Relaxed structures: GaAs0.375Sb0.625/In0.25Al0.75As on In0.235Ga0.765As(001)

Each layer is strained to the substrate's lattice, and an alloy is one quasirandom cell.

Bulk GaAs0.375Sb0.625, strained in its (001) plane (GaAs0.375Sb0.625), relaxed in r2SCAN+rVV10:
{"group": "Pm", "cell": {"a": 8.136, "b": 8.136, "c": 12.194, "beta": 90.0}, "sites": [["As", "1a", 0.0049, 0, 0.433], ["As", "1a", 0.4955, 0, 0.9424], ["As", "1a", 0.4966, 0, 0.4332], ["As", "1b", 0.494, 0.5, 0.4327], ["As", "2c", 0.2554, 0.2462, 0.1915], ["Ga", "1a", 0.2518, 0, 0.3118], ["Ga", "1a", 0.2628, 0, 0.818], ["Ga", "1a", 0.7359, 0, 0.8213], ["Ga", "1a", 0.7505, 0, 0.3255], ["Ga", "1b", 0.2496, 0.5, 0.808], ["Ga", "1b", 0.2613, 0.5, 0.3039], ["Ga", "1b", 0.7359, 0.5, 0.3173], ["Ga", "1b", 0.7504, 0.5, 0.8119], ["Ga", "2c", 0.0014, 0.2361, 0.5559], ["Ga", "2c", 0.0127, 0.2498, 0.0737], ["Ga", "2c", 0.4894, 0.2378, 0.0645], ["Ga", "2c", 0.4974, 0.2499, 0.5474], ["Sb", "1a", 0.003, 0, 0.9421], ["Sb", "1b", 0.0031, 0.5, 0.4338], ["Sb", "1b", 0.0041, 0.5, 0.9419], ["Sb", "1b", 0.4962, 0.5, 0.9408], ["Sb", "2c", 0.2537, 0.2451, 0.6834], ["Sb", "2c", 0.7454, 0.2455, 0.6834], ["Sb", "2c", 0.7467, 0.246, 0.1916]]}

A superlattice of the two layers (17 Al, 35 As, 24 Ga, 7 In and 13 Sb atoms), relaxed in r2SCAN:
96
Lattice="8.136 0 0 0 8.136 0 0 0 35.6462" pbc="T T T"
Ga 0.063 0.001 0.841
Ga 4.014 0.031 0.819
Ga 4.015 4.041 0.86
Ga 0.062 4.068 0.852
As 2.05 0.018 2.295
As 2.044 4.052 2.311
Sb 6.093 0.018 2.377
Sb 6.101 4.052 2.396
Ga 2.09 6.106 3.705
Ga 2.04 2.032 3.773
Ga 6.009 6.108 3.931
Ga 6.106 2.03 3.994
As 0.049 2.032 5.293
As 4.024 2.033 5.287
Sb 0.037 6.105 5.346
As 3.999 6.104 5.282
Ga 4.038 0.001 6.692
Ga 4.038 4.068 6.691
Ga 0.019 0.126 6.811
Ga 0.019 3.944 6.81
Sb 2.065 0.044 8.369
Sb 6.064 0.04 8.355
Sb 2.067 4.026 8.373
Sb 6.063 4.03 8.358
Ga 2.026 6.106 9.89
Ga 6.113 6.105 9.932
Ga 2.13 2.031 10.018
Ga 5.987 2.032 10.049
Sb 0.022 2.036 11.543
As 4.028 2.025 11.522
Sb 0.036 6.107 11.538
Sb 4.039 6.113 11.503
Ga 3.985 0.104 13.034
Ga 3.98 3.967 12.992
Ga 0.111 0.004 13.162
Ga 0.111 4.071 13.156
As 2.093 0.038 14.606
Sb 6.072 0.044 14.594
As 2.11 4.041 14.576
Sb 6.05 4.038 14.553
Ga 2.168 6.096 15.971
Ga 2.075 2.055 16.079
Ga 5.941 6.094 16.098
Ga 6.092 2.06 16.216
Sb 0.008 6.014 17.446
As 0.032 2.131 17.502
As 4.06 2.036 17.6
As 4.036 6.103 17.603
Al 4.084 0.009 19.015
Al 4.078 4.06 19.013
In 8.111 0.071 19.075
Al 8.119 3.983 19.08
As 2.045 4.047 20.38
As 2.147 0.012 20.467
As 6.081 4.041 20.51
As 5.984 0.017 20.596
Al 6.086 6.083 21.945
Al 6.068 2.045 22.008
In 2.068 2.052 22.043
In 2.047 6.077 22.005
As 8.031 2.032 23.504
As 4.192 6.088 23.492
As 8.013 6.098 23.465
As 4.178 2.04 23.564
Al 4.114 4.089 24.9
Al 8.085 4.082 24.884
Al 4.117 8.108 24.902
Al 8.088 8.116 24.886
As 2.039 4.164 26.208
As 2.033 8.035 26.229
As 6.093 4.069 26.339
As 6.106 8.131 26.36
In 2.059 2.043 27.748
Al 6.09 2.045 27.737
Al 2.053 6.086 27.736
Al 6.092 6.087 27.738
As 8.123 6.004 29.094
As 8.023 2.127 29.194
As 4.093 6.101 29.183
As 4.196 2.029 29.277
Al 4.131 4.087 30.633
Al 8.075 4.094 30.629
Al 4.139 8.113 30.641
In 8.066 8.105 30.642
As 2.032 4.078 31.888
As 2.134 8.127 31.99
As 6.105 4.093 32.161
As 6.002 8.115 32.262
In 2.03 2.063 33.523
Al 6.092 2.057 33.609
In 2.058 6.073 33.553
Al 6.085 6.081 33.658
As 8.075 2.039 35.081
As 4.12 2.058 35.069
As 4.124 6.082 35.134
As 8.088 6.098 35.094
